Relaxed structures from a DFT study of these cases:
- atomic P on the Si-terminated CoSi2(111) surface; 2.0 P atoms/nm²
- subsurface interstitial P under the Si-terminated CoSi2(111) surface; 2.0 P atoms/nm²
- inward diffusion of P at the Si-terminated CoSi2(111) surface; 2.0 P atoms/nm²
- outward diffusion of P at the Si-terminated CoSi2(111) surface; 2.0 P atoms/nm²
- the transition state for diffusion of P into the Si-terminated CoSi2(111) surface; 2.0 P atoms/nm²

They can include metastable forms, forms that only their symmetry keeps from distorting, and reference structures, such as a clean host or a free molecule. Many lattices were held, and may come from another functional. Learned potentials proposed many of the starting structures, and made any amorphous part.

A slab (16 Co, 1 P and 32 Si atoms), relaxed in rev-vdW-DF2 with the first 12 atoms held:
49
Lattice="7.5604 0 0 -3.7802 6.5475 0 0 0 24.3" pbc="T T F"
Si 0 2.183 5.5
Si 3.78 2.183 5.5
Si -1.89 5.456 5.5
Si 1.89 5.456 5.5
Co 1.89 1.091 6.272
Co 5.67 1.091 6.272
Co 0 4.365 6.272
Co 3.78 4.365 6.272
Si 0 0 7.043
Si 3.78 0 7.043
Si -1.89 3.274 7.043
Si 1.89 3.274 7.043
Si 1.885 1.094 8.559
Si 5.676 1.094 8.559
Si 0 4.359 8.559
Si 3.78 4.365 8.566
Co 3.781 0 9.349
Co 0 0.006 9.375
Co -1.885 3.271 9.375
Co 1.885 3.271 9.375
Si 0 2.183 10.15
Si 3.78 2.184 10.112
Si -1.891 5.456 10.111
Si 1.891 5.456 10.111
Si 0 0.012 11.685
Si 3.78 0.001 11.653
Si -1.88 3.268 11.685
Si 1.88 3.268 11.685
Co 3.78 2.147 12.422
Co -1.859 5.475 12.421
Co 1.858 5.475 12.42
Co 0 2.183 12.502
Si 3.78 4.367 13.071
Si 1.898 1.087 13.257
Si 5.662 1.087 13.257
Si 0 4.375 13.256
Si 3.78 2.166 14.747
Si -1.878 5.463 14.746
Si 1.877 5.463 14.746
Si 0 2.182 14.802
Co 3.78 4.364 15.272
Co 1.878 1.097 15.601
Co 5.682 1.097 15.601
Co 0 4.351 15.6
Si 3.78 0 16.226
Si 1.972 3.32 16.318
Si 5.588 3.32 16.317
Si 3.78 6.451 16.318
P 3.78 4.363 17.57

A slab (16 Co, 1 P and 32 Si atoms), relaxed in rev-vdW-DF2 with the first 12 atoms held:
49
Lattice="7.5604 0 0 -3.7802 6.5475 0 0 0 24.3" pbc="T T F"
Si 0 2.183 5.5
Si 3.78 2.183 5.5
Si -1.89 5.456 5.5
Si 1.89 5.456 5.5
Co 1.89 1.091 6.272
Co 5.67 1.091 6.272
Co 0 4.365 6.272
Co 3.78 4.365 6.272
Si 0 0 7.043
Si 3.78 0 7.043
Si -1.89 3.274 7.043
Si 1.89 3.274 7.043
Si 1.905 1.082 8.553
Si 5.68 1.107 8.562
Si -0.009 4.349 8.562
Si 3.77 4.371 8.554
Co 0.018 6.537 9.326
Co 0.023 0.003 9.38
Co 1.898 3.252 9.38
Co 5.631 3.296 9.408
Si -0.017 2.192 10.119
Si 1.93 5.433 10.136
Si 3.77 2.163 10.21
Si -1.878 5.475 10.21
Si 0.123 6.476 11.532
Si 1.896 3.274 11.677
Si 5.542 3.347 11.728
Si 3.783 6.541 11.677
Co -0.162 2.276 12.402
Co 1.971 5.409 12.487
Co 3.741 2.086 12.605
Co -1.827 5.537 12.605
Si 1.561 1.281 13.153
Si 5.732 1.059 13.356
Si 0.058 4.327 13.356
Si 3.802 4.351 13.375
P 3.356 0.244 13.894
Si 0.016 2.172 14.874
Si 1.904 5.447 14.86
Si 3.918 2.317 15.035
Si -1.939 5.268 15.036
Co 1.985 1.035 15.484
Co 5.759 1.104 15.712
Co 0.032 4.28 15.712
Co 3.743 4.385 15.768
Si 0.078 0.037 16.351
Si 1.896 3.186 16.351
Si 0.095 6.491 16.397
Si -1.836 3.241 16.52

A slab (16 Co, 1 P and 32 Si atoms), relaxed in rev-vdW-DF2 with the first 12 atoms held:
49
Lattice="7.5604 0 0 -3.7802 6.5475 0 0 0 24.3" pbc="T T F"
Si 0 2.183 5.5
Si 3.78 2.183 5.5
Si -1.89 5.456 5.5
Si 1.89 5.456 5.5
Co 1.89 1.091 6.272
Co 5.67 1.091 6.272
Co 0 4.365 6.272
Co 3.78 4.365 6.272
Si 0 0 7.043
Si 3.78 0 7.043
Si -1.89 3.274 7.043
Si 1.89 3.274 7.043
Si 1.891 1.091 8.561
Si 5.67 1.091 8.561
Si 0 4.365 8.562
Si 3.78 4.364 8.561
Co 0 0 9.358
Co -1.889 3.274 9.368
Co 1.889 3.274 9.368
Co 0 6.546 9.368
Si 0 2.181 10.148
Si 3.78 2.182 10.144
Si -1.892 5.457 10.148
Si 1.892 5.457 10.148
Si 0 0 11.657
Si -1.885 3.277 11.674
Si 1.885 3.277 11.674
Si 0 6.541 11.674
Co 0 2.181 12.466
Co 3.78 2.182 12.459
Co -1.891 5.457 12.466
Co 1.891 5.457 12.466
Si 1.872 1.08 13.203
Si 5.689 1.08 13.203
Si 0 4.365 13.243
Si 3.78 4.386 13.203
P 3.781 2.182 14.647
Si 0 2.173 14.761
Si -1.897 5.46 14.761
Si 1.898 5.46 14.761
Co 1.965 1.134 15.551
Co 5.597 1.134 15.551
Co 3.781 4.279 15.551
Co 0 4.365 15.572
Si 0.001 0 16.145
Si -1.817 3.315 16.227
Si 1.818 3.316 16.227
Si 0 6.463 16.227
Si 3.78 2.182 17.403

A slab (16 Co, 1 P and 32 Si atoms), relaxed in rev-vdW-DF2 with the first 12 atoms held:
49
Lattice="7.5604 0 0 -3.7802 6.5475 0 0 0 24.3" pbc="T T F"
Si 0 2.183 5.5
Si 3.78 2.183 5.5
Si -1.89 5.456 5.5
Si 1.89 5.456 5.5
Co 1.89 1.091 6.272
Co 5.67 1.091 6.272
Co 0 4.365 6.272
Co 3.78 4.365 6.272
Si 0 0 7.043
Si 3.78 0 7.043
Si -1.89 3.274 7.043
Si 1.89 3.274 7.043
Si 3.883 4.305 8.446
Si 1.793 1.147 8.577
Si 5.69 1.094 8.552
Si 0.007 4.347 8.552
Co 3.639 0.082 9.332
Co -1.803 3.223 9.386
Co 1.952 3.341 9.491
Co 3.753 6.46 9.491
Si 1.578 5.636 10.067
Si 3.842 2.136 10.271
Si 0.027 2.167 10.258
Si -1.819 5.426 10.271
P 3.355 4.611 10.817
Si -1.887 3.272 11.747
Si 0.051 6.518 11.789
Si 0.162 0.133 11.894
Si 1.856 3.067 11.894
Co 2.04 5.37 12.484
Co 3.83 2.092 12.627
Co -0.034 2.202 12.643
Co -1.787 5.459 12.627
Si 5.706 1.009 13.418
Si 0.089 4.375 13.418
Si 1.954 1.055 13.499
Si 3.912 4.289 13.493
Si 1.987 5.401 14.883
Si 3.858 2.128 14.958
Si 0.052 2.153 14.955
Si -1.803 5.417 14.958
Co 5.742 1.02 15.717
Co 0.098 4.338 15.717
Co 1.946 1.059 15.763
Co 3.867 4.315 15.762
Si -1.798 3.221 16.438
Si 1.967 3.235 16.445
Si -3.708 6.501 16.445
Si 0.065 6.51 16.437

A slab (16 Co, 1 P and 32 Si atoms), relaxed in rev-vdW-DF2 with the first 12 atoms held:
49
Lattice="7.5604 0 0 -3.7802 6.5475 0 0 0 24.3" pbc="T T F"
Si 0 2.183 5.5
Si 3.78 2.183 5.5
Si -1.89 5.456 5.5
Si 1.89 5.456 5.5
Co 1.89 1.091 6.272
Co 5.67 1.091 6.272
Co 0 4.365 6.272
Co 3.78 4.365 6.272
Si 0 0 7.043
Si 3.78 0 7.043
Si -1.89 3.274 7.043
Si 1.89 3.274 7.043
Si 1.89 1.036 8.517
Si 5.67 1.097 8.517
Si 0.053 4.379 8.562
Si 3.727 4.379 8.562
Co -1.89 3.403 9.358
Co 0.052 6.541 9.374
Co 3.728 6.541 9.374
Co 1.89 3.189 9.494
Si -0.191 2.203 10.092
Si 3.971 2.202 10.093
Si 1.89 5.483 10.191
Si -1.89 5.544 10.254
P 1.89 1.668 11.183
Si -0.004 0.014 11.72
Si 3.785 0.014 11.72
Si -1.891 3.339 11.736
Si 1.89 3.729 11.906
Co 0.103 2.253 12.49
Co 3.677 2.253 12.49
Co -1.89 5.451 12.622
Co 1.89 5.714 12.65
Si 5.67 1.305 13.371
Si -0.004 4.445 13.424
Si 3.784 4.445 13.424
Si 1.889 1.051 13.598
Si 0.023 2.272 14.897
Si 3.756 2.272 14.897
Si 1.89 5.582 14.945
Si -1.89 5.506 14.973
Co 5.67 1.225 15.666
Co 0.019 4.446 15.703
Co 3.76 4.446 15.703
Co 1.89 1.162 15.821
Si -0.03 0.085 16.428
Si 3.809 0.085 16.428
Si -1.891 3.373 16.405
Si 1.89 3.363 16.436

A slab (16 Co, 1 P and 32 Si atoms), relaxed in rev-vdW-DF2 with the first 12 atoms held:
49
Lattice="7.5604 0 0 -3.7802 6.5475 0 0 0 24.3" pbc="T T F"
Si 0 2.183 5.5
Si 3.78 2.183 5.5
Si -1.89 5.456 5.5
Si 1.89 5.456 5.5
Co 1.89 1.091 6.272
Co 5.67 1.091 6.272
Co 0 4.365 6.272
Co 3.78 4.365 6.272
Si 0 0 7.043
Si 3.78 0 7.043
Si -1.89 3.274 7.043
Si 1.89 3.274 7.043
Si 1.895 1.083 8.556
Si 5.681 1.097 8.565
Si -0.004 4.373 8.556
Si 3.773 4.361 8.559
Co 3.787 0.004 9.359
Co -1.895 3.302 9.382
Co 1.879 3.267 9.355
Co -3.758 6.529 9.382
Si -0.014 2.174 10.122
Si 3.783 2.19 10.155
Si -1.871 5.467 10.225
Si 1.898 5.454 10.155
Si 3.835 0.031 11.629
Si 1.876 3.265 11.628
Si 5.621 3.315 11.694
Si 3.792 6.484 11.694
Co -0.116 2.115 12.418
Co 3.754 2.228 12.486
Co 1.917 5.41 12.486
Co -1.823 5.495 12.612
Si 1.776 1.239 13.162
Si 0.071 4.192 13.162
Si 5.6 1.05 13.327
Si 3.758 4.352 13.315
P -0.504 6.256 14.279
Si -0.053 2.152 14.798
Si 3.782 2.189 14.855
Si 1.897 5.454 14.855
Si -2.27 5.237 15.054
Co 1.871 0.987 15.535
Co -0.099 4.4 15.535
Co 5.697 1.107 15.703
Co 3.574 4.246 15.813
Si 1.698 3.162 16.296
Si 5.64 3.225 16.406
Si 3.723 6.545 16.406
Si 3.861 0.046 16.609

A slab (16 Co, 1 P and 32 Si atoms), relaxed in rev-vdW-DF2 with the first 12 atoms held:
49
Lattice="7.5604 0 0 -3.7802 6.5475 0 0 0 24.3" pbc="T T F"
Si 0 2.183 5.5
Si 3.78 2.183 5.5
Si -1.89 5.456 5.5
Si 1.89 5.456 5.5
Co 1.89 1.091 6.272
Co 5.67 1.091 6.272
Co 0 4.365 6.272
Co 3.78 4.365 6.272
Si 0 0 7.043
Si 3.78 0 7.043
Si -1.89 3.274 7.043
Si 1.89 3.274 7.043
Si 1.89 1.09 8.561
Si 5.67 1.091 8.563
Si -0.001 4.365 8.561
Si 3.78 4.365 8.562
Co 3.781 0 9.368
Co 7.56 0 9.368
Co -1.89 3.273 9.368
Co 1.89 3.273 9.358
Si 0.001 2.183 10.148
Si 3.778 2.183 10.148
Si -1.89 5.456 10.145
Si 1.89 5.454 10.148
Si 3.786 0.003 11.674
Si 7.556 0.003 11.675
Si 1.89 3.273 11.657
Si 5.671 3.268 11.675
Co 0.001 2.183 12.465
Co 3.78 2.183 12.465
Co -1.89 5.456 12.46
Co 1.891 5.455 12.465
Si 1.891 1.113 13.202
Si 5.671 1.091 13.242
Si 0.02 4.354 13.203
Si 3.762 4.354 13.202
P -1.889 5.457 14.648
Si 0.008 2.187 14.76
Si 3.774 2.187 14.76
Si 1.891 5.448 14.76
Co 1.891 1.007 15.55
Co -0.073 4.408 15.55
Co 3.855 4.408 15.55
Co 5.671 1.092 15.572
Si 1.891 3.274 16.141
Si 3.854 0.042 16.227
Si 7.489 0.043 16.227
Si 5.672 3.19 16.228
Si -1.89 5.456 17.394

A slab (16 Co, 1 P and 32 Si atoms), relaxed in rev-vdW-DF2 with the first 12 atoms held:
49
Lattice="7.5604 0 0 -3.7802 6.5475 0 0 0 24.3" pbc="T T F"
Si 0 2.183 5.5
Si 3.78 2.183 5.5
Si -1.89 5.456 5.5
Si 1.89 5.456 5.5
Co 1.89 1.091 6.272
Co 5.67 1.091 6.272
Co 0 4.365 6.272
Co 3.78 4.365 6.272
Si 0 0 7.043
Si 3.78 0 7.043
Si -1.89 3.274 7.043
Si 1.89 3.274 7.043
Si 1.89 1.098 8.545
Si 5.67 1.076 8.561
Si 0.014 4.374 8.553
Si 3.766 4.374 8.553
Co -1.89 3.276 9.293
Co 0.017 0.009 9.42
Co 3.763 0.009 9.42
Co 1.89 3.263 9.403
Si 0.006 2.19 10.194
Si 3.773 2.19 10.193
Si -1.891 5.456 10.2
Si 1.89 5.454 10.156
Si -1.891 3.292 11.451
Si 0.084 0.005 11.714
Si 3.694 0.005 11.714
Si 1.889 3.282 11.716
Co 1.889 5.489 12.446
Co -0.064 2.216 12.608
Co 3.841 2.215 12.607
Co -1.892 5.335 12.694
P 5.669 0.955 13.152
Si 1.889 1.124 13.39
Si 0.174 4.508 13.425
Si 3.603 4.509 13.424
Si 5.667 3.258 13.804
Si 1.889 5.768 14.937
Si 0.182 2.475 15.002
Si 3.595 2.475 15.003
Si -1.891 5.707 15.032
Co 5.669 1.549 15.368
Co 1.889 1.311 15.782
Co 0.077 4.677 15.763
Co 3.701 4.677 15.763
Si -0.08 0.317 16.353
Si 3.857 0.317 16.354
Si 1.889 3.53 16.535
Si -1.891 3.621 16.468

A slab (16 Co, 1 P and 32 Si atoms), relaxed in rev-vdW-DF2 with the first 12 atoms held:
49
Lattice="7.5604 0 0 -3.7802 6.5475 0 0 0 24.3" pbc="T T F"
Si 0 2.183 5.5
Si 3.78 2.183 5.5
Si -1.89 5.456 5.5
Si 1.89 5.456 5.5
Co 1.89 1.091 6.272
Co 5.67 1.091 6.272
Co 0 4.365 6.272
Co 3.78 4.365 6.272
Si 0 0 7.043
Si 3.78 0 7.043
Si -1.89 3.274 7.043
Si 1.89 3.274 7.043
Si 1.88 1.108 8.561
Si 5.656 1.082 8.553
Si 0.008 4.349 8.562
Si 3.791 4.371 8.553
Co -0.019 6.537 9.326
Co 7.537 0.004 9.381
Co 1.93 3.298 9.405
Co 5.662 3.251 9.382
Si 0.02 2.194 10.126
Si -1.931 5.432 10.139
Si 3.789 2.163 10.212
Si 1.877 5.474 10.211
Si -0.125 6.478 11.532
Si 2.011 3.345 11.725
Si 5.662 3.272 11.68
Si 3.776 6.542 11.677
Co 0.158 2.276 12.41
Co -1.974 5.408 12.489
Co 3.812 2.083 12.609
Co 1.821 5.54 12.609
Si 5.996 1.274 13.155
Si 1.823 1.059 13.364
Si -0.062 4.325 13.362
Si 3.754 4.352 13.374
P 4.199 0.243 13.9
Si -0.023 2.171 14.875
Si -1.902 5.45 14.861
Si 3.641 2.32 15.035
Si 1.939 5.269 15.041
Co 5.569 1.033 15.491
Co 1.798 1.106 15.719
Co -0.035 4.279 15.718
Co 3.82 4.388 15.771
Si 7.478 0.04 16.358
Si 5.662 3.182 16.357
Si -0.099 6.492 16.405
Si 1.836 3.243 16.525

A slab (16 Co, 1 P and 32 Si atoms), relaxed in rev-vdW-DF2 with the first 12 atoms held:
49
Lattice="7.5604 0 0 -3.7802 6.5475 0 0 0 24.3" pbc="T T F"
Si 0 2.183 5.5
Si 3.78 2.183 5.5
Si -1.89 5.456 5.5
Si 1.89 5.456 5.5
Co 1.89 1.091 6.272
Co 5.67 1.091 6.272
Co 0 4.365 6.272
Co 3.78 4.365 6.272
Si 0 0 7.043
Si 3.78 0 7.043
Si -1.89 3.274 7.043
Si 1.89 3.274 7.043
Si 1.866 1.106 8.558
Si 5.695 1.105 8.558
Si 0 4.336 8.558
Si 3.78 4.365 8.557
Co 3.78 0 9.254
Co 1.898 3.278 9.427
Co 5.663 3.278 9.427
Co 3.78 6.539 9.427
Si 0 2.182 10.242
Si 3.78 2.21 10.213
Si -1.913 5.443 10.213
Si 1.914 5.443 10.213
Si 3.781 0 11.35
Si 1.908 3.284 11.762
Si 5.652 3.284 11.762
Si 3.78 6.527 11.761
Co -0.001 2.182 12.544
Co 3.78 2.114 12.638
Co -1.83 5.491 12.638
Co 1.83 5.49 12.638
Si 3.78 4.365 13.392
P 3.779 0 13.508
Si 1.718 1.191 13.531
Si 5.841 1.19 13.532
Si 0.001 4.167 13.531
Si -0.001 2.183 15.095
Si 3.78 2.216 15.052
Si -1.919 5.44 15.052
Si 1.919 5.44 15.051
Co 3.78 4.365 15.739
Co 1.865 1.106 15.828
Co 5.695 1.106 15.828
Co 0 4.336 15.828
Si 3.78 0 16.459
Si 1.896 3.278 16.524
Si 5.663 3.278 16.525
Si 3.78 6.539 16.524

A slab (16 Co, 1 P and 32 Si atoms), relaxed in rev-vdW-DF2 with the first 12 atoms held:
49
Lattice="7.5604 0 0 -3.7802 6.5475 0 0 0 24.3" pbc="T T F"
Si 0 2.183 5.5
Si 3.78 2.183 5.5
Si -1.89 5.456 5.5
Si 1.89 5.456 5.5
Co 1.89 1.091 6.272
Co 5.67 1.091 6.272
Co 0 4.365 6.272
Co 3.78 4.365 6.272
Si 0 0 7.043
Si 3.78 0 7.043
Si -1.89 3.274 7.043
Si 1.89 3.274 7.043
Si 1.88 1.098 8.534
Si 3.737 4.34 8.52
Si 0.001 4.353 8.534
Si 5.673 1.093 8.568
Co 3.8 0.012 9.392
Co 1.844 3.247 9.361
Co 5.613 3.29 9.451
Co 3.766 6.49 9.45
Si -1.811 5.502 9.875
Si 0.014 2.19 10.153
Si 3.733 2.181 10.164
Si 1.864 5.416 10.164
Co 4.419 4.733 11.517
Si 3.986 0.119 11.671
Si 7.41 0.258 11.711
Si -1.74 3.013 11.711
Si 1.91 3.285 11.666
Co 3.84 2.272 12.528
Co 1.999 5.462 12.528
Co 0.097 2.237 12.63
P -1.606 5.618 12.729
Si 5.72 1.119 13.455
Si 1.988 1.307 13.502
Si 0.236 4.34 13.502
Si 3.647 4.287 13.588
Si 0.093 2.235 14.993
Si 3.897 2.226 14.981
Si 1.986 5.535 14.98
Si -1.76 5.531 15.194
Co 5.771 1.148 15.73
Co 3.907 4.438 15.748
Co 2.01 1.175 15.772
Co 0.134 4.425 15.772
Si 0.098 0.09 16.461
Si 3.909 0.073 16.502
Si -1.762 3.312 16.46
Si 2.021 3.348 16.477

A slab (16 Co, 1 P and 32 Si atoms), relaxed in rev-vdW-DF2 with the first 12 atoms held:
49
Lattice="7.5604 0 0 -3.7802 6.5475 0 0 0 24.3" pbc="T T F"
Si 0 2.183 5.5
Si 3.78 2.183 5.5
Si -1.89 5.456 5.5
Si 1.89 5.456 5.5
Co 1.89 1.091 6.272
Co 5.67 1.091 6.272
Co 0 4.365 6.272
Co 3.78 4.365 6.272
Si 0 0 7.043
Si 3.78 0 7.043
Si -1.89 3.274 7.043
Si 1.89 3.274 7.043
Si 5.717 1.118 8.517
Si 3.741 4.342 8.507
Si 1.918 1.042 8.567
Si -0.029 4.414 8.567
Co 1.794 3.218 9.37
Co -1.919 3.342 9.363
Co -3.735 6.488 9.363
Co 3.933 0.088 9.573
Si -0.073 2.14 10.101
Si 3.666 2.318 10.115
Si 1.95 5.289 10.115
Si -1.889 5.457 10.146
Si 5.267 0.858 11.358
Si 1.596 3.104 11.737
Si 5.384 3.305 11.68
Si 3.664 6.283 11.68
P -0.473 6.275 11.893
Co -0.46 1.917 12.42
Co 3.503 1.938 12.518
Co 1.54 5.338 12.518
Co -2.203 5.275 12.663
Si 1.514 0.968 13.388
Si -0.294 4.1 13.388
Si 3.444 4.171 13.377
Si 5.346 0.904 13.734
Si -0.341 1.986 14.938
Si 3.445 1.991 14.934
Si -2.227 5.262 14.946
Si 1.557 5.262 14.934
Co 1.549 0.909 15.659
Co -0.329 4.161 15.659
Co 3.439 4.168 15.669
Co 5.333 0.897 15.913
Si 1.562 3.085 16.397
Si 5.33 3.118 16.437
Si -0.367 6.336 16.433
Si 3.475 6.331 16.437
